Relaxed structures: Fd-3m MgRh2O4(100) on I-42d AgGaS2(101)

2 cells of MgRh2O4(100) on 2 of AgGaS2(101), with [011] along [010]; the film is strained by −2.1% and −4.9% in the plane and +4.0% along its normal. The learned potential PET-MAD placed the film on the substrate, for up to three pairs of terminations. DFT then relaxed up to 6 Å on each side of the interface, with the rest of the substrate held and the rest of the film rigid, and the same atoms of each slab alone.

The interface (20 Ag, 20 Ga, 22 Mg, 88 O, 44 Rh and 40 S atoms), relaxed in r2SCAN+rVV10:
234
Lattice="5.7346 0 0 0 11.8003 0 0 0 64" pbc="T T F"
S 0.87 5.686 7.263
S 3.737 11.586 7.263
Ag 2.686 4.28 7.724
Ag 5.554 10.181 7.724
Ag 5.454 1.109 8.508
Ag 2.586 7.009 8.508
S 4.417 3.369 9.037
S 1.55 9.27 9.037
Ga 0.081 5.209 9.301
Ga 2.948 11.109 9.301
S 1.679 1.091 10.028
S 4.546 6.991 10.028
Ga 2.863 2.936 10.681
Ga 5.731 8.836 10.681
S 1.426 4.65 11.098
S 4.293 10.55 11.098
Ag 0.019 0.664 11.902
Ag 2.886 6.564 11.902
S 4.084 2.476 12.545
S 1.216 8.376 12.545
Ag 0 4.3 13.172
Ag 2.867 10.2 13.172
S 1.434 0.329 13.988
S 4.301 6.229 13.988
Ga 2.867 2.046 14.425
Ga 0 7.947 14.425
S 1.651 3.87 15.051
S 4.518 9.77 15.051
Ga 2.867 5.693 15.678
Ga 0 11.593 15.678
S 4.301 1.511 16.114
S 1.434 7.411 16.114
Ag 0 3.44 16.93
Ag 2.867 9.34 16.93
S 4.084 5.263 17.557
S 1.216 11.163 17.557
Ag 2.867 1.186 18.183
Ag 0 7.087 18.183
S 1.434 3.115 19
S 4.301 9.015 19
Ga 2.867 4.833 19.436
Ga 0 10.733 19.436
S 4.518 0.756 20.063
S 1.651 6.657 20.063
Ga 0 2.58 20.689
Ga 2.867 8.48 20.689
S 4.301 4.298 21.126
S 1.434 10.198 21.126
Ag 2.867 0.326 21.942
Ag 0 6.227 21.942
S 1.216 2.15 22.569
S 4.084 8.05 22.569
Ag 2.867 3.973 23.195
Ag 0 9.873 23.195
S 4.301 0.002 24.012
S 1.434 5.902 24.012
Ga 0 1.72 24.448
Ga 2.867 7.62 24.448
S 4.518 3.543 25.075
S 1.651 9.443 25.075
Ga 0 5.367 25.701
Ga 2.867 11.267 25.701
S 4.323 7.109 26.133
S 1.327 1.101 26.222
Ag 5.427 9.293 26.762
Ag 2.861 2.951 26.94
S 1.43 4.996 27.411
S 3.91 11.007 27.771
Ag 2.754 6.982 28.208
Ag 0.068 0.543 28.578
S 1.451 9.026 28.673
S 4.53 2.908 28.883
Ga 0.208 4.631 29.249
S 4.66 6.514 29.782
Ga 2.477 10.601 29.994
S 1.726 0.942 30.308
Ga 0.167 8.525 30.422
Ga 3.64 2.864 30.934
S 1.738 4.293 30.942
S 4.208 9.949 31.427
O 1.23 10.09 31.435
Rh 0.016 11.708 31.49
O 0.785 7.441 31.779
O 4.363 1.422 31.88
Rh 5.281 5.957 31.896
O 4.362 4.234 32.093
Mg 1.377 8.827 32.959
Mg 1.347 3.868 33.287
O 5.557 11.561 33.586
Rh 4.17 10.086 33.823
O 2.874 11.6 33.821
Rh 4.199 1.254 33.853
O 5.719 5.55 33.928
Rh 4.224 4.164 34.033
O 2.799 5.537 34.001
Rh 4.241 7.028 34.001
O 2.813 2.747 34.136
O 2.872 8.553 34.15
O 5.657 2.733 34.16
O 5.563 8.601 34.164
Mg 1.31 11.695 34.974
Mg 1.391 5.832 35.263
O 4.197 10.145 35.914
O 4.197 1.316 35.959
O 4.188 4.184 36.077
O 4.168 7.277 36.087
Rh 2.761 2.749 36.192
Rh 5.623 2.753 36.193
Rh 2.763 8.716 36.183
Rh 5.605 8.717 36.183
O 1.308 10.16 36.33
O 1.318 1.332 36.357
O 1.322 4.197 36.379
O 1.316 7.332 36.413
Mg 4.177 11.623 37.247
Mg 4.182 5.726 37.299
O 2.701 2.805 38.252
O 5.658 2.805 38.252
O 2.701 8.705 38.252
O 5.658 8.705 38.252
Rh 1.313 1.33 38.41
Rh 1.312 4.279 38.417
Rh 1.313 7.231 38.41
Rh 1.312 10.18 38.417
O 2.702 5.755 38.575
O 5.658 5.755 38.575
O 2.702 11.655 38.575
O 5.658 11.656 38.575
Mg 4.179 2.804 39.537
Mg 4.179 8.705 39.537
O 1.313 1.28 40.467
O 1.313 4.333 40.473
O 1.313 7.18 40.467
O 1.313 10.233 40.473
Rh 2.747 5.756 40.63
Rh 5.614 5.756 40.63
Rh 2.747 11.656 40.63
Rh 5.614 11.657 40.63
O 4.18 1.281 40.793
O 4.18 4.331 40.788
O 4.18 7.181 40.793
O 4.18 10.232 40.788
Mg 1.313 2.804 41.723
Mg 1.313 8.704 41.723
O 2.791 5.755 42.686
O 5.569 5.755 42.685
O 2.791 11.655 42.686
O 5.569 11.655 42.685
Rh 4.18 1.329 42.85
Rh 4.18 4.28 42.843
Rh 4.18 7.229 42.85
Rh 4.18 10.181 42.843
O 2.791 2.805 43.008
O 5.569 2.805 43.008
O 2.791 8.705 43.008
O 5.569 8.705 43.008
Mg 1.312 5.755 43.97
Mg 1.312 11.655 43.97
O 4.18 1.383 44.906
O 4.18 4.23 44.9
O 4.18 7.283 44.906
O 4.18 10.13 44.9
Rh 2.747 2.806 45.063
Rh 5.614 2.806 45.063
Rh 2.747 8.707 45.063
Rh 5.614 8.706 45.063
O 1.313 1.381 45.221
O 1.313 4.231 45.226
O 1.313 7.282 45.221
O 1.313 10.132 45.226
Mg 4.18 5.754 46.156
Mg 4.18 11.655 46.156
O 2.701 2.805 47.118
O 5.658 2.805 47.119
O 2.701 8.705 47.118
O 5.658 8.705 47.119
Rh 1.313 1.33 47.277
Rh 1.312 4.279 47.283
Rh 1.313 7.231 47.277
Rh 1.312 10.18 47.283
O 2.702 5.755 47.441
O 5.658 5.755 47.441
O 2.702 11.655 47.441
O 5.658 11.656 47.441
Mg 4.179 2.804 48.403
Mg 4.179 8.705 48.403
O 1.313 1.28 49.333
O 1.313 4.333 49.339
O 1.313 7.18 49.333
O 1.313 10.233 49.339
Rh 2.747 5.756 49.496
Rh 5.614 5.756 49.496
Rh 2.747 11.656 49.496
Rh 5.614 11.657 49.496
O 4.18 1.281 49.659
O 4.18 4.331 49.654
O 4.18 7.181 49.659
O 4.18 10.232 49.654
Mg 1.337 2.815 50.597
Mg 1.337 8.715 50.597
O 2.801 5.75 51.547
O 5.579 5.751 51.528
O 2.801 11.65 51.547
O 5.579 11.651 51.528
Rh 4.197 4.273 51.688
Rh 4.197 10.173 51.688
Rh 4.191 1.314 51.757
Rh 4.191 7.214 51.757
O 2.816 2.767 51.88
O 5.561 2.775 51.858
O 2.816 8.668 51.88
O 5.561 8.675 51.858
Mg 1.298 0.098 52.812
Mg 1.298 5.998 52.812
O 4.274 4.338 53.679
O 4.274 10.239 53.679
O 4.228 1.448 53.896
Rh 5.707 2.905 53.928
O 1.352 4.323 53.863
O 4.228 7.348 53.896
Rh 5.707 8.805 53.928
O 1.352 10.223 53.863
Rh 2.813 2.962 53.972
Rh 2.813 8.862 53.972
O 1.411 1.545 54.096
O 1.411 7.446 54.096
Mg 3.937 5.629 55.124
Mg 3.937 11.53 55.124
O 2.759 3.867 55.776
Rh 0.972 4.605 55.773
O 2.759 9.767 55.776
Rh 0.972 10.505 55.773
O 5.303 5.444 56.498
O 5.303 11.344 56.498

The strained slab of Fd-3m MgRh2O4(100) alone (22 Mg, 88 O and 44 Rh atoms), relaxed in r2SCAN+rVV10:
154
Lattice="5.7346 0 0 0 11.8003 0 0 0 38.4" pbc="T T F"
O 1.091 1.672 6.786
O 1.095 7.569 6.786
Rh 0.171 0.151 7.185
Rh 0.174 6.048 7.186
O 4.815 4.519 7.326
O 4.814 10.421 7.325
Mg 1.4 3.043 8.078
Mg 1.402 8.94 8.078
O 0.024 0.026 9.154
Rh 4.361 1.441 9.215
Rh 4.36 4.446 9.177
O 0.024 5.926 9.155
O 3.035 5.883 9.152
Rh 4.362 7.341 9.215
Rh 4.36 10.347 9.177
O 3.035 11.782 9.152
O 2.956 2.974 9.311
O 2.957 8.874 9.311
O 0.004 2.966 9.427
O 0.005 8.866 9.426
Mg 1.558 0.032 10.381
Mg 1.558 5.932 10.382
O 4.27 1.57 11.237
O 4.271 7.47 11.236
O 4.265 4.405 11.278
O 4.266 10.305 11.278
Rh 2.846 2.985 11.409
Rh 5.713 2.986 11.443
Rh 2.846 8.885 11.409
Rh 5.714 8.886 11.443
O 1.412 1.551 11.609
O 1.411 4.403 11.614
O 1.412 7.451 11.609
O 1.412 10.303 11.614
Mg 4.291 0.03 12.517
Mg 4.291 5.93 12.517
O 0.028 2.988 13.489
O 2.806 2.988 13.489
O 0.028 8.888 13.489
O 2.806 8.888 13.489
Rh 1.417 1.513 13.647
Rh 1.417 7.414 13.647
Rh 1.417 4.462 13.653
Rh 1.417 10.363 13.653
O 0.028 0.038 13.812
O 2.806 0.038 13.812
O 0.028 5.938 13.812
O 2.806 5.938 13.812
Mg 4.284 2.988 14.774
Mg 4.284 8.888 14.774
O 1.417 1.463 15.704
O 1.417 4.516 15.71
O 1.417 7.363 15.704
O 1.417 10.416 15.71
Rh 2.852 0.039 15.867
Rh 5.718 0.039 15.867
Rh 2.852 5.939 15.867
Rh 5.718 5.939 15.867
O 4.284 1.464 16.029
O 4.285 4.514 16.025
O 4.284 7.364 16.029
O 4.285 10.415 16.025
Mg 1.417 2.987 16.959
Mg 1.417 8.887 16.959
O 2.895 0.038 17.922
O 5.673 0.038 17.922
O 2.895 5.938 17.922
O 5.673 5.938 17.922
Rh 4.284 1.512 18.087
Rh 4.285 4.463 18.08
Rh 4.284 7.412 18.087
Rh 4.285 10.364 18.08
O 2.895 2.988 18.245
O 5.674 2.988 18.245
O 2.895 8.888 18.245
O 5.674 8.888 18.245
Mg 1.417 0.037 19.207
Mg 1.417 5.938 19.207
O 4.285 1.566 20.142
O 4.285 4.413 20.137
O 4.285 7.466 20.142
O 4.285 10.313 20.137
Rh 2.851 2.989 20.3
Rh 5.719 2.989 20.3
Rh 2.851 8.889 20.3
Rh 5.719 8.889 20.3
O 1.417 1.564 20.458
O 1.417 4.414 20.462
O 1.417 7.465 20.458
O 1.417 10.315 20.462
Mg 4.284 0.037 21.393
Mg 4.284 5.937 21.393
O 0.028 2.988 22.355
O 2.806 2.988 22.355
O 0.028 8.888 22.355
O 2.806 8.888 22.355
Rh 1.417 1.513 22.513
Rh 1.417 4.462 22.52
Rh 1.417 7.414 22.513
Rh 1.417 10.363 22.52
O 0.028 0.038 22.678
O 2.806 0.038 22.678
O 0.028 5.938 22.678
O 2.806 5.938 22.678
Mg 4.284 2.988 23.64
Mg 4.284 8.888 23.64
O 1.417 1.463 24.57
O 1.417 4.516 24.576
O 1.417 7.363 24.57
O 1.417 10.416 24.576
Rh 2.852 0.039 24.733
Rh 5.718 0.039 24.733
Rh 2.852 5.939 24.733
Rh 5.718 5.939 24.733
O 4.284 1.464 24.895
O 4.285 4.514 24.891
O 4.284 7.364 24.895
O 4.285 10.415 24.891
Mg 1.442 2.998 25.833
Mg 1.442 8.898 25.833
O 2.905 0.033 26.784
O 5.683 0.034 26.765
O 2.905 5.933 26.784
O 5.683 5.934 26.765
Rh 4.301 4.456 26.925
Rh 4.301 10.356 26.925
Rh 4.295 1.497 26.994
Rh 4.295 7.397 26.994
O 2.92 2.95 27.117
O 5.665 2.958 27.095
O 2.92 8.851 27.117
O 5.665 8.858 27.095
Mg 1.402 0.281 28.048
Mg 1.402 6.181 28.048
O 4.379 4.521 28.916
O 4.379 10.422 28.916
O 4.332 1.631 29.133
O 1.456 4.506 29.1
O 4.332 7.531 29.133
O 1.456 10.406 29.1
Rh 0.077 3.088 29.165
Rh 2.917 3.145 29.209
Rh 0.077 8.988 29.165
Rh 2.917 9.045 29.209
O 1.515 1.728 29.333
O 1.515 7.628 29.333
Mg 4.041 5.812 30.361
Mg 4.041 11.713 30.361
O 2.863 4.05 31.012
Rh 1.076 4.788 31.01
O 2.863 9.95 31.012
Rh 1.076 10.688 31.01
O 5.407 5.627 31.735
O 5.407 11.527 31.735

The interface (20 Ag, 20 Ga, 22 Mg, 88 O, 44 Rh and 40 S atoms), relaxed in r2SCAN+rVV10:
234
Lattice="5.7346 0 0 0 11.8003 0 0 0 64" pbc="T T F"
S 0.87 5.686 7.233
S 3.737 11.586 7.233
Ag 2.686 4.28 7.694
Ag 5.554 10.181 7.694
Ag 5.454 1.109 8.477
Ag 2.586 7.009 8.477
S 4.417 3.369 9.007
S 1.55 9.27 9.007
Ga 0.081 5.209 9.271
Ga 2.948 11.109 9.271
S 1.679 1.091 9.998
S 4.546 6.991 9.998
Ga 2.863 2.936 10.651
Ga 5.731 8.836 10.651
S 1.426 4.65 11.068
S 4.293 10.55 11.068
Ag 0.019 0.664 11.872
Ag 2.886 6.564 11.872
S 4.084 2.476 12.515
S 1.216 8.376 12.515
Ag 0 4.3 13.141
Ag 2.867 10.2 13.141
S 1.434 0.329 13.958
S 4.301 6.229 13.958
Ga 2.867 2.046 14.394
Ga 0 7.947 14.394
S 1.651 3.87 15.021
S 4.518 9.77 15.021
Ga 2.867 5.693 15.647
Ga 0 11.593 15.647
S 4.301 1.511 16.084
S 1.434 7.411 16.084
Ag 0 3.44 16.9
Ag 2.867 9.34 16.9
S 4.084 5.263 17.527
S 1.216 11.163 17.527
Ag 2.867 1.186 18.153
Ag 0 7.087 18.153
S 1.434 3.115 18.97
S 4.301 9.015 18.97
Ga 2.867 4.833 19.406
Ga 0 10.733 19.406
S 4.518 0.756 20.033
S 1.651 6.657 20.033
Ga 0 2.58 20.659
Ga 2.867 8.48 20.659
S 4.301 4.298 21.096
S 1.434 10.198 21.096
Ag 2.867 0.326 21.912
Ag 0 6.227 21.912
S 1.216 2.15 22.539
S 4.084 8.05 22.539
Ag 2.867 3.973 23.165
Ag 0 9.873 23.165
S 4.301 0.002 23.982
S 1.434 5.902 23.982
Ga 0 1.72 24.418
Ga 2.867 7.62 24.418
S 4.518 3.543 25.045
S 1.651 9.443 25.045
Ga 0 5.367 25.671
Ga 2.867 11.267 25.671
S 1.501 1.243 26.09
S 4.17 6.948 26.183
Ag 5.663 8.824 26.801
Ag 2.898 3.224 26.986
S 1.308 5.092 27.497
S 4.117 10.775 27.514
Ag 5.72 0.79 28.016
S 4.475 2.76 28.972
S 1.297 8.837 28.97
Ga 0.057 4.592 29.306
Ga 2.893 10.382 29.367
Ag 2.533 6.704 29.545
S 1.585 0.441 29.969
S 4.867 6.41 30.281
Ga 2.821 2.331 30.436
S 1.859 4.436 30.802
Ga 0.36 8.869 31.063
S 4.037 9.852 31.25
O 1.411 7.541 31.867
O 2.824 1.779 32.19
Rh 0.265 5.897 32.189
Rh 1.617 0.208 32.27
O 1.016 10.104 32.4
O 4.963 4.248 32.508
Mg 2.591 8.715 33.038
Mg 3.028 3.386 33.249
O 1.167 5.77 34.151
O 4.578 11.697 34.25
Rh 0.125 1.333 34.322
Rh 5.548 4.303 34.344
Rh 5.528 7.199 34.349
Rh 0.086 10.206 34.281
O 1.492 11.703 34.292
O 4.157 5.723 34.441
O 4.245 8.812 34.424
O 1.4 2.989 34.472
O 4.342 2.745 34.574
O 1.297 8.599 34.554
Mg 2.61 5.837 35.516
Mg 3.041 11.725 35.459
O 5.602 10.194 36.325
O 5.688 1.441 36.386
O 0.004 4.296 36.412
O 5.622 7.358 36.445
Rh 1.4 2.864 36.54
Rh 4.189 8.773 36.518
Rh 4.271 2.853 36.577
Rh 1.321 8.757 36.563
O 2.844 1.429 36.74
O 2.813 4.282 36.742
O 2.767 10.207 36.723
O 2.746 7.349 36.756
Mg 5.674 11.694 37.631
Mg 5.636 5.811 37.656
O 1.4 2.872 38.617
O 4.178 2.872 38.617
O 1.4 8.772 38.617
O 4.178 8.773 38.617
Rh 2.789 1.398 38.782
Rh 2.789 4.347 38.775
Rh 2.789 7.298 38.782
Rh 2.789 10.247 38.775
O 1.399 5.822 38.94
O 4.178 5.822 38.94
O 1.399 11.723 38.94
O 4.178 11.723 38.94
Mg 5.656 2.873 39.902
Mg 5.656 8.773 39.902
O 2.789 1.345 40.838
O 2.789 4.398 40.832
O 2.789 7.245 40.838
O 2.789 10.298 40.832
Rh 1.356 5.821 40.995
Rh 4.223 5.822 40.995
Rh 1.356 11.721 40.995
Rh 4.223 11.722 40.995
O 5.657 1.346 41.153
O 5.656 4.396 41.158
O 5.657 7.246 41.153
O 5.656 10.296 41.158
Mg 2.789 2.873 42.088
Mg 2.789 8.773 42.088
O 1.31 5.822 43.05
O 1.31 11.723 43.05
O 4.267 5.822 43.051
O 4.267 11.723 43.051
Rh 5.656 1.397 43.209
Rh 5.656 4.348 43.215
Rh 5.656 7.297 43.209
Rh 5.656 10.248 43.215
O 1.311 2.872 43.373
O 4.267 2.872 43.373
O 1.311 8.772 43.373
O 4.267 8.772 43.373
Mg 2.788 5.823 44.335
Mg 2.788 11.723 44.335
O 5.656 1.448 45.265
O 5.657 4.295 45.271
O 5.656 7.348 45.265
O 5.657 10.195 45.271
Rh 1.356 2.872 45.428
Rh 4.223 2.871 45.428
Rh 1.356 8.772 45.428
Rh 4.223 8.771 45.428
O 2.789 1.446 45.591
O 2.789 4.296 45.586
O 2.789 7.346 45.591
O 2.789 10.196 45.586
Mg 5.656 5.823 46.521
Mg 5.656 11.723 46.521
O 1.4 2.872 47.484
O 4.178 2.872 47.483
O 1.4 8.772 47.484
O 4.178 8.773 47.483
Rh 2.789 1.398 47.648
Rh 2.789 4.347 47.642
Rh 2.789 7.298 47.648
Rh 2.789 10.247 47.642
O 1.399 5.822 47.806
O 4.178 5.822 47.806
O 1.399 11.723 47.806
O 4.178 11.723 47.806
Mg 5.656 2.873 48.768
Mg 5.656 8.773 48.768
O 2.789 1.345 49.704
O 2.789 4.398 49.698
O 2.789 7.245 49.704
O 2.789 10.298 49.698
Rh 1.356 5.821 49.861
Rh 4.223 5.822 49.861
Rh 1.356 11.721 49.861
Rh 4.223 11.722 49.861
O 5.657 1.346 50.019
O 5.656 4.396 50.024
O 5.657 7.246 50.019
O 5.656 10.296 50.024
Mg 2.778 2.869 50.957
Mg 2.778 8.769 50.957
O 1.3 5.817 51.907
O 4.258 5.819 51.899
O 1.3 11.718 51.907
O 4.258 11.719 51.899
Rh 5.651 1.391 52.068
Rh 5.649 4.345 52.096
Rh 5.651 7.291 52.068
Rh 5.649 10.245 52.096
O 1.292 2.878 52.216
O 4.288 2.875 52.219
O 1.292 8.778 52.216
O 4.288 8.775 52.219
Mg 2.789 5.68 53.176
Mg 2.789 11.581 53.176
O 5.614 1.371 54.098
O 5.614 7.271 54.098
O 5.606 4.226 54.2
O 5.606 10.126 54.2
Rh 1.328 2.806 54.326
Rh 4.147 2.795 54.295
Rh 1.328 8.706 54.326
Rh 4.147 8.695 54.295
O 2.767 1.374 54.361
O 2.742 4.189 54.376
O 2.767 7.275 54.361
O 2.742 10.089 54.376
Mg 5.641 5.8 55.381
Mg 5.641 11.7 55.381
O 1.512 2.428 56.213
O 1.512 8.329 56.213
Rh 3.052 1.396 56.34
Rh 3.052 7.296 56.34
O 4.456 0.335 56.806
O 4.456 6.236 56.806

The strained slab of Fd-3m MgRh2O4(100) alone (22 Mg, 88 O and 44 Rh atoms), relaxed in r2SCAN+rVV10:
154
Lattice="5.7346 0 0 0 11.8003 0 0 0 38.4" pbc="T T F"
O 2.495 1.556 6.822
O 2.507 7.447 6.825
Rh 1.578 0.032 7.217
Rh 1.59 5.923 7.218
O 0.5 4.389 7.355
O 0.492 10.296 7.354
Mg 2.79 2.945 8.101
Mg 2.796 8.837 8.104
Rh 0.023 1.323 9.243
Rh 0.026 4.327 9.204
O 1.424 5.808 9.186
O 4.435 5.762 9.175
Rh 0.025 7.223 9.243
Rh 0.026 10.227 9.204
O 1.422 11.709 9.185
O 4.434 11.662 9.176
O 4.353 2.857 9.335
O 4.355 8.757 9.337
O 1.401 2.845 9.457
O 1.403 8.746 9.456
Mg 2.961 5.819 10.409
Mg 2.959 11.72 10.409
O 5.668 1.452 11.264
O 5.663 4.288 11.304
O 5.67 7.352 11.263
O 5.665 10.188 11.305
Rh 4.244 2.867 11.435
Rh 4.246 8.768 11.436
Rh 1.377 2.868 11.471
Rh 1.379 8.768 11.471
O 2.81 1.433 11.641
O 2.81 4.286 11.637
O 2.812 7.334 11.641
O 2.811 10.186 11.636
Mg 5.691 5.813 12.545
Mg 5.691 11.713 12.545
O 1.428 2.874 13.517
O 4.206 2.874 13.516
O 1.428 8.774 13.517
O 4.206 8.774 13.516
Rh 2.817 1.4 13.681
Rh 2.817 4.349 13.675
Rh 2.817 7.3 13.681
Rh 2.817 10.249 13.675
O 1.428 5.824 13.839
O 4.207 5.824 13.84
O 1.428 11.724 13.839
O 4.207 11.724 13.84
Mg 5.684 2.875 14.802
Mg 5.684 8.775 14.802
O 2.818 1.347 15.737
O 2.817 4.399 15.732
O 2.818 7.247 15.737
O 2.817 10.3 15.732
Rh 1.384 5.823 15.895
Rh 4.252 5.823 15.895
Rh 1.384 11.723 15.895
Rh 4.252 11.723 15.895
O 5.685 1.348 16.052
O 5.685 4.398 16.057
O 5.685 7.248 16.052
O 5.685 10.298 16.057
Mg 2.817 2.875 16.987
Mg 2.817 8.775 16.987
O 1.339 5.824 17.949
O 1.339 11.724 17.949
O 4.295 5.824 17.95
O 4.295 11.724 17.95
Rh 5.685 1.399 18.108
Rh 5.684 4.35 18.114
Rh 5.685 7.299 18.108
Rh 5.684 10.25 18.114
O 1.339 2.874 18.273
O 4.295 2.874 18.273
O 1.339 8.774 18.273
O 4.295 8.774 18.273
Mg 2.817 5.825 19.235
Mg 2.817 11.725 19.235
O 5.685 1.449 20.165
O 5.685 4.297 20.17
O 5.685 7.349 20.165
O 5.685 10.197 20.17
Rh 1.385 2.873 20.328
Rh 4.251 2.873 20.328
Rh 1.385 8.773 20.328
Rh 4.251 8.773 20.328
O 2.817 1.448 20.49
O 2.818 4.298 20.486
O 2.817 7.348 20.49
O 2.818 10.198 20.486
Mg 5.685 5.825 21.42
Mg 5.685 11.725 21.42
O 1.428 2.874 22.383
O 4.206 2.874 22.382
O 1.428 8.774 22.383
O 4.206 8.774 22.382
Rh 2.817 1.4 22.547
Rh 2.817 4.349 22.541
Rh 2.817 7.3 22.547
Rh 2.817 10.249 22.541
O 1.428 5.824 22.706
O 4.207 5.824 22.706
O 1.428 11.724 22.706
O 4.207 11.724 22.706
Mg 5.684 2.875 23.668
Mg 5.684 8.775 23.668
O 2.818 1.347 24.603
O 2.817 4.399 24.598
O 2.818 7.247 24.603
O 2.817 10.3 24.598
Rh 1.384 5.823 24.761
Rh 4.252 5.823 24.761
Rh 1.384 11.723 24.761
Rh 4.252 11.723 24.761
O 5.685 1.348 24.919
O 5.685 4.398 24.923
O 5.685 7.248 24.919
O 5.685 10.298 24.923
Mg 2.806 2.871 25.856
Mg 2.806 8.771 25.856
O 1.329 5.819 26.807
O 4.286 5.821 26.799
O 1.329 11.719 26.807
O 4.286 11.721 26.799
Rh 5.679 1.392 26.967
Rh 5.677 4.347 26.995
Rh 5.679 7.292 26.967
Rh 5.677 10.247 26.995
O 1.32 2.88 27.116
O 4.316 2.877 27.118
O 1.32 8.78 27.116
O 4.316 8.777 27.118
Mg 2.818 5.682 28.076
Mg 2.818 11.582 28.076
O 5.642 1.372 28.998
O 5.642 7.272 28.998
O 5.635 4.228 29.099
O 5.635 10.128 29.099
Rh 1.357 2.807 29.225
Rh 4.175 2.797 29.195
Rh 1.357 8.707 29.225
Rh 4.175 8.697 29.195
O 2.795 1.376 29.261
O 2.771 4.191 29.275
O 2.795 7.276 29.261
O 2.771 10.091 29.275
Mg 5.669 5.802 30.281
Mg 5.669 11.702 30.281
O 1.54 2.43 31.113
O 1.54 8.33 31.113
Rh 3.08 1.398 31.24
Rh 3.08 7.298 31.24
O 4.484 0.337 31.705
O 4.484 6.237 31.705
